Relaxed structures from a DFT study of an O vacancy in amorphous In-Ga-Zn oxide (In:Ga:Zn = 2:3:1)

They can include metastable forms and reference structures, such as a clean host or a free molecule. Learned potentials proposed many of the starting structures, and made any amorphous part.

A periodic cell (Ga36In24O101Zn12, charge +2), relaxed in r2SCAN:
173
Lattice="13.0269 0 0 0 13.0269 0 0 0 13.0269" pbc="T T T"
O 9.507 1.762 0.043
O 0.806 0.576 0.05
O 6.524 6.362 0.154
Ga 9.527 8.79 0.231
Ga 3.859 9.718 0.243
O 11.214 9.666 0.379
Ga 9.955 0.076 0.554
O 3.279 7.955 0.607
O 5.508 10.728 0.563
O 3.269 0.172 0.813
Ga 1.956 11.891 0.936
O 8.46 12.106 0.893
Ga 4.91 12.456 1.021
In 4.299 3.974 1.072
O 6.031 2.729 1.188
Zn 6.761 9.301 1.223
In 10.061 3.393 1.28
O 2.427 3.158 1.407
O 12.137 2.951 1.473
Ga 12.742 4.772 1.522
O 0.94 6.244 1.526
In 12.777 0.958 1.868
O 3.286 10.774 1.875
Ga 6.642 6.322 1.978
O 9.388 8.208 1.969
O 0.425 11.842 1.987
O 10.797 0.387 2.203
O 10.881 5.141 2.236
Zn 4.016 7.237 2.212
In 12.257 10.151 2.164
O 6.062 0.062 2.387
O 5.91 8.008 2.459
Ga 7.591 11.97 2.513
Ga 6.702 1.835 2.647
O 4.983 5.389 2.571
O 8.192 5.632 2.606
O 8.542 2.529 2.686
Ga 9.851 6.606 2.883
O 7.454 10.16 2.986
Ga 1.825 3.091 3.131
O 0.695 9.064 3.069
O 1.109 1.401 3.362
O 0.598 4.464 3.36
In 0.973 7.023 3.465
O 10.674 10.41 3.472
In 2.593 10.019 3.628
O 3.07 7.877 3.746
Ga 9.118 9.387 3.667
O 11.996 6.678 3.945
O 8.179 12.925 3.912
In 9.826 1.146 3.995
O 6.09 2.868 4.12
In 8.082 4.089 4.111
Zn 5.834 9.3 4.053
O 3.341 3.405 4.238
Ga 4.923 4.548 4.308
In 11.813 4.58 4.403
O 9.541 7.709 4.398
O 4.586 10.662 4.601
O 11.192 2.549 4.655
In 1.181 0.152 5.048
O 9.768 4.952 4.988
O 6.582 5.252 5.015
O 1.591 11.15 4.979
Zn 11.487 8.012 5.15
Zn 11.218 11.233 5.127
O 3.337 0.468 5.156
O 8.656 10.12 5.442
O 8.491 2.41 5.498
O 4.191 5.736 5.64
O 1.43 6.994 5.616
Ga 3.307 7.475 5.597
Ga 4.584 12.232 5.551
Ga 3.18 2.225 5.669
O 5.221 8.186 5.716
O 9.992 12.755 5.77
O 6.161 0.101 5.923
In 8.005 12.095 5.923
O 12.48 12.549 5.924
O 1.401 2.019 6.134
Zn 9.219 6.464 6.055
O 11.972 9.632 6.08
In 6.571 2.13 6.209
Ga 6.137 6.596 6.217
In 10.187 3.202 6.462
O 2.908 9.108 6.522
O 12.161 4.367 6.637
In 0.984 10.017 6.622
O 7.722 7.44 6.714
O 4.55 2.671 6.847
O 10.853 7.188 6.839
Ga 7.932 9.228 6.918
Ga 4.668 9.641 7.023
Ga 11.216 0.104 7.126
O 6.465 10.336 7.088
Ga 0.561 3.285 7.162
O 1.969 4.469 7.176
Ga 1.397 6.212 7.271
O 4.224 11.561 7.33
In 4.026 4.812 7.63
O 10.964 1.771 7.769
O 9.435 4.723 7.759
O 5.903 5.763 7.867
O 3.076 6.736 7.943
O 1.24 11.654 7.936
In 11.063 8.929 7.983
O 8.078 12.573 8.054
O 7.141 2.762 8.152
In 11.28 5.738 8.297
O 9.118 9.58 8.302
O 0.191 6.659 8.526
Zn 6.136 11.828 8.454
O 11.206 11.847 8.523
Ga 2.927 12.113 8.536
O 12.979 9.431 8.639
O 2.857 0.967 8.659
Ga 4.491 1.902 8.68
O 4.779 8.921 8.797
O 0.306 2.819 8.915
Ga 8.231 4.034 8.962
O 5.613 0.587 9.132
Ga 12.913 11.494 9.206
O 4.197 3.578 9.311
Ga 3.566 7.682 9.435
In 9.219 11.423 9.437
In 7.613 1.149 9.547
Zn 11.221 2.531 9.535
Ga 6.368 6.39 9.537
O 10.762 7.444 9.61
Ga 1.424 1.561 9.657
Ga 0.365 7.977 9.819
O 9.255 2.701 9.891
O 7.169 7.975 10.048
O 0.337 0.131 10.1
O 11.481 4.695 10.086
O 3.156 11.337 10.116
O 7.621 5.234 10.219
O 6.736 10.894 10.163
O 4.642 6.404 10.337
Zn 9.096 8.317 10.28
O 2.132 8.5 10.279
Ga 5.88 9.309 10.303
O 10.095 10.063 10.804
O 1.675 5.421 10.92
Ga 1.964 10.293 10.918
O 0.072 10.671 10.912
O 8.578 12.813 10.877
In 0.167 3.911 11.106
In 3.415 4.296 11.057
O 1.857 2.553 11.168
O 11.885 2.215 11.325
O 7.116 2.42 11.286
In 11.253 6.318 11.504
O 12.952 7.619 11.561
Ga 12.569 0.591 11.732
Ga 8.878 2.806 11.705
O 4.769 8.91 11.713
Ga 11.489 10.606 11.849
Zn 8.066 5.831 12.145
O 9.51 7.294 12.124
In 7.295 11.61 12.118
O 4.256 2.747 12.283
Zn 4.842 7.013 12.328
O 11.271 12.414 12.397
Ga 5.885 1.919 12.495
O 5.883 0.112 12.59
O 9.261 4.373 12.591
In 1.616 6.668 12.646
O 12.468 5.076 12.718
O 2.251 10.52 12.678
O 3.648 5.478 12.819
O 7.948 9.608 12.796
Zn 2.488 1.755 12.939

A periodic cell (Ga36In24O101Zn12, charge +2), relaxed in HSE06:
173
Lattice="13.0269 0 0 0 13.0269 0 0 0 13.0269" pbc="T T T"
O 0.78 0.626 0.066
O 9.515 1.761 0.052
O 6.537 6.376 0.158
Ga 9.529 8.793 0.227
Ga 3.851 9.685 0.242
O 11.214 9.672 0.374
Ga 9.967 0.085 0.571
O 3.278 7.911 0.584
O 5.471 10.713 0.591
O 3.266 0.111 0.823
O 8.468 12.117 0.886
Ga 1.975 11.821 0.978
Ga 4.933 12.456 0.998
In 4.304 3.955 1.065
O 6.025 2.72 1.172
Zn 6.76 9.319 1.222
In 10.047 3.401 1.283
O 2.46 3.128 1.43
O 12.106 2.961 1.482
Ga 12.712 4.78 1.536
O 0.936 6.232 1.533
In 12.775 0.97 1.871
O 3.235 10.677 1.897
O 0.405 11.828 1.946
Ga 6.623 6.323 1.977
O 9.378 8.212 1.96
O 10.805 0.398 2.216
O 10.859 5.159 2.242
Zn 4.012 7.244 2.216
In 12.258 10.14 2.159
O 6.079 0.075 2.365
O 5.903 8.011 2.457
Ga 7.601 11.98 2.505
Ga 6.699 1.852 2.641
O 4.979 5.378 2.564
O 8.166 5.643 2.626
O 8.533 2.547 2.69
Ga 9.813 6.609 2.866
O 7.464 10.172 2.978
Ga 1.824 3.083 3.138
O 0.669 9.053 3.09
O 0.578 4.434 3.349
O 1.098 1.395 3.366
In 0.975 7.02 3.466
O 10.689 10.404 3.471
O 3.057 7.868 3.749
Ga 9.125 9.4 3.663
In 2.573 9.996 3.671
O 8.192 12.928 3.905
In 9.82 1.159 3.994
O 12.035 6.649 3.981
Zn 5.825 9.31 4.048
O 6.086 2.869 4.119
In 8.077 4.094 4.122
O 3.339 3.403 4.244
Ga 4.921 4.547 4.306
In 11.81 4.58 4.415
O 9.571 7.72 4.378
O 4.579 10.666 4.611
O 11.163 2.566 4.657
O 9.759 4.953 4.993
O 6.575 5.252 5.01
O 1.572 11.158 4.981
In 1.19 0.163 5.056
Zn 11.241 11.234 5.128
O 3.34 0.467 5.175
Zn 11.505 8.005 5.15
O 8.633 10.129 5.43
O 8.479 2.423 5.498
O 4.194 5.726 5.645
O 1.451 6.965 5.613
Ga 3.308 7.465 5.601
Ga 4.591 12.233 5.564
Ga 3.193 2.227 5.672
O 5.206 8.18 5.719
O 9.999 12.753 5.757
O 6.174 0.101 5.91
In 8.018 12.104 5.912
O 12.486 12.577 5.918
Zn 9.229 6.487 6.039
O 1.414 2.032 6.129
O 11.991 9.631 6.086
In 6.573 2.124 6.213
Ga 6.135 6.597 6.21
In 10.176 3.213 6.459
O 2.896 9.113 6.509
O 12.168 4.363 6.635
In 0.986 10.037 6.634
O 7.719 7.456 6.678
O 10.856 7.188 6.844
O 4.559 2.67 6.853
Ga 7.93 9.239 6.914
Ga 4.66 9.641 7.022
Ga 11.216 0.122 7.111
O 6.455 10.328 7.09
Ga 0.57 3.289 7.162
O 1.977 4.469 7.211
Ga 1.407 6.21 7.273
O 4.218 11.563 7.335
In 4.032 4.823 7.64
O 10.933 1.778 7.755
O 9.463 4.714 7.78
O 5.901 5.776 7.862
O 3.082 6.742 7.94
O 1.241 11.654 7.949
In 11.073 8.92 7.976
O 8.082 12.565 8.04
O 7.173 2.761 8.142
In 11.293 5.742 8.296
O 9.142 9.597 8.275
O 0.198 6.673 8.516
Zn 6.148 11.82 8.464
O 11.217 11.881 8.519
Ga 2.927 12.121 8.542
O 12.968 9.44 8.639
O 2.853 0.973 8.676
Ga 4.481 1.906 8.68
O 4.773 8.94 8.8
O 0.292 2.799 8.899
Ga 8.247 4.032 8.971
O 5.624 0.604 9.104
Ga 12.91 11.508 9.213
O 4.189 3.583 9.315
Ga 3.573 7.692 9.427
In 9.248 11.437 9.408
In 7.616 1.153 9.529
Zn 11.218 2.535 9.522
Ga 6.372 6.397 9.53
O 10.775 7.457 9.604
Ga 1.41 1.564 9.662
Ga 0.376 7.989 9.809
O 9.253 2.703 9.908
O 7.176 7.984 10.026
O 0.336 0.133 10.118
O 11.502 4.727 10.091
O 3.135 11.361 10.126
O 7.618 5.238 10.209
O 2.136 8.521 10.248
O 6.719 10.893 10.179
O 4.652 6.426 10.321
Zn 9.107 8.333 10.276
Ga 5.879 9.304 10.309
O 10.096 10.089 10.794
O 8.578 12.81 10.835
Ga 1.96 10.299 10.918
O 0.067 10.673 10.91
O 1.667 5.391 10.968
In 0.143 3.91 11.136
In 3.384 4.243 11.068
O 1.836 2.555 11.171
O 11.882 2.22 11.31
O 7.115 2.395 11.281
In 11.282 6.35 11.492
O 12.985 7.613 11.553
Ga 12.567 0.606 11.741
Ga 8.866 2.791 11.716
O 4.784 8.9 11.724
Ga 11.485 10.623 11.849
Zn 8.074 5.833 12.141
O 9.532 7.3 12.117
In 7.332 11.617 12.096
O 4.24 2.699 12.284
Zn 4.85 6.986 12.311
O 11.271 12.425 12.402
Ga 5.88 1.903 12.482
O 5.903 0.094 12.577
O 9.216 4.35 12.617
O 12.437 5.085 12.73
In 1.619 6.648 12.662
O 2.258 10.498 12.675
O 3.677 5.431 12.797
O 7.96 9.631 12.798
Zn 2.484 1.723 12.962

A periodic cell (Ga36In24O101Zn12, charge +2), relaxed in r2SCAN:
173
Lattice="13.0269 0 0 0 13.0269 0 0 0 13.0269" pbc="T T T"
O 0.782 0.529 0.055
O 9.639 1.964 0.094
O 6.532 6.404 0.154
Ga 9.509 8.836 0.224
Ga 3.894 9.764 0.206
O 11.189 9.703 0.399
Ga 9.898 0.215 0.589
O 3.287 8.026 0.587
O 5.519 10.731 0.576
In 10.711 3.69 0.769
O 3.218 0.243 0.881
Ga 1.927 11.922 0.917
O 8.396 12.239 0.917
In 4.159 3.999 1.134
Zn 6.766 9.281 1.247
Ga 4.819 12.413 1.152
O 5.798 2.681 1.336
O 2.167 3.315 1.441
Ga 0.495 4.469 1.403
O 1.252 6.175 1.479
O 12.443 2.904 1.595
In 12.784 0.846 1.939
O 9.304 8.217 1.944
O 3.332 10.872 1.87
Ga 6.525 6.325 1.984
O 0.425 11.788 2.001
O 10.786 0.385 2.222
Zn 3.925 7.231 2.198
In 12.243 10.103 2.19
O 10.672 5.104 2.3
O 5.825 8.02 2.444
Ga 7.559 11.959 2.543
O 5.975 13.017 2.52
O 4.89 5.389 2.606
O 8.036 5.639 2.634
Ga 6.539 1.789 2.768
O 8.309 2.356 2.777
Ga 9.678 6.583 2.814
O 0.756 9.001 2.919
O 7.434 10.134 3.009
Ga 1.785 3.002 3.302
O 1.15 1.295 3.412
O 0.685 4.49 3.431
In 0.98 6.972 3.456
O 10.683 10.36 3.513
In 2.579 10.03 3.583
Ga 9.1 9.375 3.696
O 3.064 7.9 3.76
O 12.036 6.662 3.936
In 9.732 1.176 3.964
O 8.239 12.763 3.974
In 8.075 4.031 4.054
In 11.705 4.552 4.148
Zn 5.799 9.285 4.055
O 5.972 2.841 4.249
O 3.335 3.338 4.27
Ga 4.915 4.526 4.353
O 9.514 7.666 4.364
O 11.175 2.536 4.607
O 4.561 10.655 4.611
O 9.726 4.909 5.002
O 6.584 5.224 5.028
O 1.52 11.084 4.954
In 1.179 0.099 5.148
Zn 11.465 7.959 5.141
O 3.32 0.42 5.25
Zn 11.188 11.235 5.165
O 8.689 10.082 5.493
O 8.49 2.399 5.553
O 1.428 7.048 5.637
Ga 3.308 7.49 5.603
Ga 4.612 12.211 5.58
Ga 3.188 2.186 5.734
O 4.169 5.73 5.654
O 5.221 8.176 5.729
O 9.988 12.753 5.823
O 6.172 0.093 5.967
Zn 9.192 6.436 6.027
In 8.018 12.068 5.978
O 12.466 12.529 5.995
O 1.386 2.025 6.147
O 11.973 9.599 6.075
Ga 6.136 6.574 6.214
In 6.577 2.134 6.266
In 10.224 3.224 6.434
O 12.133 4.378 6.646
O 2.922 9.102 6.574
In 0.983 9.966 6.634
O 7.715 7.413 6.741
O 10.796 7.204 6.848
O 4.535 2.658 6.909
Ga 7.934 9.197 6.952
Ga 4.679 9.625 7.055
O 6.474 10.317 7.118
Ga 11.189 0.117 7.175
Ga 0.53 3.31 7.152
O 1.955 4.478 7.164
Ga 1.389 6.223 7.269
O 4.244 11.548 7.37
In 4.002 4.811 7.65
O 10.956 1.795 7.805
O 9.438 4.706 7.795
O 5.877 5.759 7.872
O 1.227 11.633 7.938
O 3.054 6.729 7.989
In 11.052 8.958 7.959
O 8.051 12.589 8.112
O 7.084 2.764 8.224
In 11.28 5.738 8.272
O 9.104 9.567 8.357
O 0.192 6.632 8.547
Zn 6.122 11.846 8.475
Ga 2.913 12.084 8.546
O 11.173 11.838 8.562
O 2.845 0.94 8.675
Ga 4.472 1.898 8.723
O 12.97 9.423 8.67
O 4.769 8.906 8.827
O 0.315 2.844 8.923
Ga 8.215 4.037 8.974
O 5.58 0.585 9.219
Ga 12.89 11.484 9.214
O 4.165 3.578 9.342
Ga 6.349 6.403 9.525
Ga 3.526 7.695 9.468
In 9.168 11.439 9.496
In 7.566 1.17 9.631
Ga 1.401 1.55 9.642
Zn 11.15 2.55 9.577
O 10.858 7.48 9.634
Ga 0.24 7.945 9.857
O 9.186 2.698 9.958
O 0.294 0.138 10.101
O 11.484 4.706 10.088
O 7.181 7.969 10.062
O 3.111 11.276 10.114
O 7.573 5.232 10.225
O 6.738 10.913 10.187
Zn 9.137 8.342 10.262
Ga 5.903 9.315 10.299
O 4.626 6.411 10.35
O 2.066 8.432 10.389
O 10.061 10.098 10.852
Ga 1.905 10.269 10.94
O 0.028 10.677 10.944
O 8.531 12.847 10.95
In 0.199 3.935 11.021
O 1.685 5.426 10.999
In 3.451 4.34 11.083
O 1.841 2.537 11.158
O 11.891 2.261 11.358
O 7.051 2.439 11.445
In 11.204 6.248 11.548
O 12.91 7.529 11.625
Ga 12.539 0.61 11.738
O 4.774 8.928 11.695
Ga 8.798 2.882 11.773
Ga 11.439 10.682 11.89
Zn 8.047 5.925 12.108
O 9.512 7.35 12.106
In 7.225 11.65 12.175
Zn 4.893 7.045 12.314
O 4.165 2.768 12.356
O 9.397 4.54 12.368
O 11.207 12.488 12.414
Ga 5.789 1.915 12.626
In 1.725 6.848 12.587
O 5.784 0.113 12.7
O 2.258 10.543 12.687
O 12.395 4.853 12.84
O 3.702 5.522 12.835
O 7.932 9.667 12.824
Zn 2.443 1.722 12.884

A periodic cell (Ga36In24O101Zn12, charge +2), relaxed in HSE06:
173
Lattice="13.0269 0 0 0 13.0269 0 0 0 13.0269" pbc="T T T"
O 0.773 0.554 0.067
O 9.657 1.972 0.101
O 6.539 6.405 0.157
Ga 9.51 8.836 0.224
Ga 3.88 9.734 0.216
O 11.191 9.705 0.394
Ga 9.914 0.229 0.603
O 3.287 7.98 0.564
O 5.486 10.731 0.591
In 10.713 3.713 0.764
O 3.223 0.175 0.88
O 8.407 12.255 0.908
Ga 1.946 11.853 0.958
In 4.156 3.983 1.131
Ga 4.861 12.431 1.108
Zn 6.761 9.305 1.248
O 5.792 2.677 1.326
Ga 0.495 4.453 1.413
O 2.176 3.308 1.457
O 1.25 6.159 1.489
O 12.433 2.903 1.577
In 12.79 0.847 1.933
O 9.3 8.222 1.939
O 3.28 10.77 1.893
Ga 6.514 6.326 1.98
O 0.402 11.777 1.97
O 10.796 0.406 2.232
Zn 3.924 7.236 2.205
In 12.239 10.094 2.184
O 10.655 5.117 2.3
O 5.822 8.023 2.441
O 5.993 0.007 2.492
Ga 7.575 11.976 2.535
O 4.887 5.378 2.599
O 8.018 5.656 2.659
Ga 6.535 1.807 2.77
O 8.296 2.381 2.794
Ga 9.657 6.591 2.81
O 0.719 8.99 2.957
O 7.443 10.152 3
Ga 1.781 2.993 3.31
O 1.138 1.289 3.415
O 0.665 4.464 3.426
In 0.975 6.963 3.459
O 10.693 10.359 3.511
In 2.555 10.001 3.624
Ga 9.104 9.39 3.694
O 3.046 7.886 3.764
In 9.724 1.2 3.957
O 12.056 6.64 3.958
O 8.246 12.783 3.966
In 8.068 4.044 4.07
In 11.688 4.555 4.135
Zn 5.789 9.294 4.051
O 5.96 2.839 4.255
O 3.328 3.333 4.276
Ga 4.91 4.525 4.353
O 9.535 7.683 4.352
O 11.149 2.56 4.604
O 4.556 10.652 4.638
O 9.718 4.918 5.004
O 6.572 5.223 5.03
O 1.514 11.095 4.963
Zn 11.476 7.954 5.143
In 1.186 0.109 5.151
Zn 11.205 11.235 5.166
O 3.321 0.421 5.268
O 8.659 10.097 5.48
O 8.482 2.419 5.559
O 1.442 7.005 5.631
Ga 3.303 7.476 5.61
Ga 4.615 12.213 5.596
Ga 3.194 2.188 5.74
O 4.166 5.715 5.66
O 5.2 8.165 5.732
O 9.995 12.751 5.813
O 6.18 0.095 5.959
Zn 9.199 6.461 6.017
In 8.03 12.084 5.965
O 12.474 12.55 5.988
O 1.393 2.034 6.143
O 11.987 9.597 6.085
Ga 6.131 6.576 6.211
In 6.579 2.132 6.269
In 10.22 3.238 6.432
O 2.902 9.103 6.561
In 0.98 9.992 6.647
O 12.136 4.371 6.665
O 7.709 7.432 6.708
O 4.539 2.657 6.915
O 10.805 7.198 6.853
Ga 7.928 9.212 6.949
Ga 4.665 9.626 7.048
O 6.458 10.308 7.123
Ga 11.191 0.129 7.159
Ga 0.534 3.309 7.159
O 1.961 4.471 7.205
Ga 1.394 6.213 7.272
O 4.235 11.55 7.378
In 4.007 4.819 7.66
O 10.944 1.802 7.785
O 9.458 4.698 7.812
O 5.871 5.773 7.869
O 3.057 6.732 7.98
In 11.06 8.938 7.956
O 1.226 11.633 7.955
O 8.055 12.577 8.097
O 7.109 2.762 8.216
In 11.29 5.736 8.274
O 9.126 9.578 8.332
O 0.193 6.647 8.536
Zn 6.133 11.837 8.484
O 11.182 11.874 8.562
Ga 2.912 12.092 8.556
O 2.844 0.946 8.69
Ga 4.468 1.901 8.722
O 12.955 9.432 8.672
O 4.754 8.927 8.828
O 0.307 2.829 8.922
Ga 8.227 4.034 8.98
O 5.593 0.601 9.199
Ga 12.885 11.495 9.222
O 4.167 3.583 9.346
Ga 6.348 6.409 9.522
Ga 3.53 7.7 9.455
In 9.196 11.451 9.466
In 7.57 1.173 9.617
Ga 1.394 1.549 9.65
Zn 11.151 2.541 9.562
O 10.859 7.484 9.629
Ga 0.259 7.955 9.845
O 9.188 2.695 9.964
O 7.18 7.978 10.044
O 0.298 0.138 10.117
O 11.501 4.734 10.098
O 3.088 11.307 10.131
O 7.572 5.237 10.213
O 6.72 10.909 10.202
O 4.63 6.431 10.337
Zn 9.141 8.357 10.259
Ga 5.893 9.311 10.304
O 2.07 8.454 10.352
O 10.059 10.122 10.842
Ga 1.9 10.274 10.94
O 0.022 10.681 10.943
O 8.532 12.841 10.909
In 0.184 3.928 11.032
O 1.681 5.399 11.026
In 3.422 4.287 11.09
O 1.833 2.539 11.16
O 11.893 2.26 11.342
O 7.064 2.432 11.445
In 11.23 6.277 11.536
O 12.94 7.525 11.613
Ga 12.543 0.619 11.748
O 4.789 8.921 11.714
Ga 8.807 2.872 11.777
Ga 11.434 10.694 11.891
Zn 8.056 5.922 12.103
O 9.531 7.353 12.103
In 7.26 11.653 12.153
Zn 4.891 7.021 12.302
O 4.154 2.727 12.363
O 9.385 4.527 12.378
O 11.212 12.496 12.422
Ga 5.798 1.917 12.616
In 1.72 6.811 12.6
O 5.819 0.114 12.674
O 2.256 10.516 12.686
O 12.394 4.864 12.844
O 3.718 5.473 12.813
O 7.944 9.688 12.832
Zn 2.442 1.684 12.893

A periodic cell (Ga36In24O101Zn12, charge +2), relaxed in r2SCAN:
173
Lattice="13.0269 0 0 0 13.0269 0 0 0 13.0269" pbc="T T T"
O 0.794 0.565 0.03
O 9.568 1.83 0.064
O 6.509 6.373 0.135
Ga 9.505 8.821 0.216
Ga 3.879 9.749 0.213
O 11.191 9.685 0.387
O 3.287 7.991 0.549
Ga 9.929 0.112 0.559
O 5.518 10.76 0.557
O 3.238 0.234 0.852
Ga 1.945 11.914 0.919
O 8.428 12.15 0.904
In 4.144 3.973 1.12
Ga 4.868 12.467 1.066
Zn 6.755 9.298 1.232
O 5.899 2.747 1.264
In 10.179 3.448 1.278
O 2.134 3.278 1.415
Ga 0.368 4.458 1.428
O 12.235 2.941 1.505
O 1.329 6.125 1.591
In 12.774 0.912 1.877
O 9.289 8.234 1.949
O 3.313 10.835 1.858
Ga 6.51 6.328 1.96
O 0.411 11.824 1.961
O 10.782 0.399 2.205
Zn 3.88 7.214 2.176
In 12.251 10.13 2.169
O 6.034 0.069 2.421
O 10.689 5.145 2.351
O 5.82 8.025 2.425
Ga 7.564 11.973 2.527
O 4.883 5.382 2.586
O 8.028 5.651 2.634
Ga 6.671 1.848 2.674
O 8.501 2.522 2.676
Ga 9.662 6.61 2.832
O 0.746 9.03 2.938
O 7.428 10.161 3
Ga 1.806 2.991 3.275
O 1.141 1.293 3.367
O 0.639 4.41 3.428
In 0.999 7.009 3.47
O 10.675 10.392 3.482
In 2.588 10.035 3.589
Ga 9.1 9.395 3.676
O 3.084 7.916 3.765
O 8.176 12.9 3.932
In 9.794 1.16 3.996
O 12.066 6.682 3.963
Zn 5.781 9.274 4.033
In 8.073 4.082 4.107
O 6.083 2.867 4.163
O 3.379 3.319 4.229
In 11.733 4.604 4.245
Ga 4.922 4.542 4.33
O 9.524 7.694 4.374
O 11.182 2.566 4.61
O 4.57 10.667 4.582
O 9.729 4.936 5.038
O 6.57 5.236 5.049
O 1.523 11.094 4.951
In 1.177 0.107 5.106
Zn 11.473 7.982 5.147
Zn 11.209 11.228 5.142
O 3.321 0.421 5.223
O 8.505 2.403 5.514
O 8.677 10.117 5.46
O 4.166 5.725 5.642
O 1.443 7.046 5.641
Ga 3.319 7.494 5.61
Ga 4.606 12.208 5.569
Ga 3.202 2.184 5.71
O 5.224 8.181 5.732
O 9.983 12.753 5.779
In 8.007 12.091 5.944
O 6.163 0.101 5.951
O 12.457 12.555 5.952
O 1.395 2.045 6.09
Zn 9.209 6.465 6.06
O 11.972 9.616 6.073
In 6.594 2.132 6.236
Ga 6.143 6.594 6.231
In 10.219 3.233 6.446
O 12.144 4.387 6.629
O 2.93 9.116 6.564
In 0.989 9.968 6.628
O 7.722 7.442 6.729
O 4.562 2.662 6.867
O 10.826 7.203 6.853
Ga 7.94 9.227 6.929
Ga 11.184 0.106 7.149
Ga 0.546 3.315 7.12
Ga 4.685 9.628 7.063
O 6.474 10.335 7.098
O 1.972 4.477 7.169
Ga 1.408 6.223 7.277
O 4.245 11.552 7.354
In 4.026 4.815 7.636
O 10.94 1.78 7.778
O 9.457 4.719 7.803
O 5.903 5.765 7.882
O 1.23 11.649 7.91
O 3.085 6.736 7.963
In 11.059 8.951 7.974
O 8.07 12.59 8.082
O 7.138 2.761 8.188
In 11.286 5.753 8.311
O 9.114 9.58 8.324
O 0.195 6.655 8.529
Zn 6.136 11.846 8.464
O 11.183 11.839 8.539
Ga 2.914 12.1 8.521
O 2.852 0.961 8.623
O 12.979 9.435 8.646
Ga 4.491 1.893 8.692
O 4.792 8.902 8.822
O 0.305 2.831 8.881
Ga 8.237 4.037 8.979
O 5.606 0.59 9.186
Ga 12.903 11.485 9.193
O 4.227 3.575 9.315
Zn 11.203 2.522 9.543
Ga 6.377 6.395 9.548
Ga 3.549 7.684 9.461
In 9.18 11.423 9.473
In 7.6 1.168 9.604
Ga 1.409 1.552 9.61
O 10.844 7.478 9.637
Ga 0.3 7.964 9.839
O 9.243 2.705 9.934
O 0.316 0.134 10.076
O 11.497 4.727 10.13
O 7.203 7.969 10.056
O 3.121 11.338 10.108
O 7.618 5.23 10.241
O 6.753 10.905 10.166
Zn 9.146 8.304 10.28
O 2.095 8.489 10.297
Ga 5.92 9.306 10.303
O 4.65 6.408 10.353
O 1.742 5.453 10.838
O 10.071 10.075 10.836
Ga 1.938 10.286 10.917
O 0.05 10.677 10.919
O 8.557 12.83 10.921
In 0.236 3.939 11.01
In 3.469 4.331 11.044
O 1.879 2.544 11.112
O 11.925 2.251 11.311
O 7.109 2.458 11.379
In 11.272 6.247 11.61
O 12.939 7.587 11.602
Ga 12.554 0.606 11.712
Ga 8.881 2.862 11.744
O 4.787 8.937 11.696
Ga 11.47 10.636 11.862
O 9.539 7.297 12.141
In 7.245 11.634 12.146
Zn 8.074 5.855 12.16
O 4.189 2.759 12.338
Zn 4.839 7.041 12.328
O 11.248 12.447 12.394
O 5.835 0.147 12.627
Ga 5.845 1.955 12.561
O 9.374 4.449 12.561
In 1.623 6.667 12.615
O 2.268 10.555 12.666
O 12.745 5.057 12.77
O 3.649 5.481 12.82
O 7.922 9.628 12.791
Zn 2.453 1.725 12.858
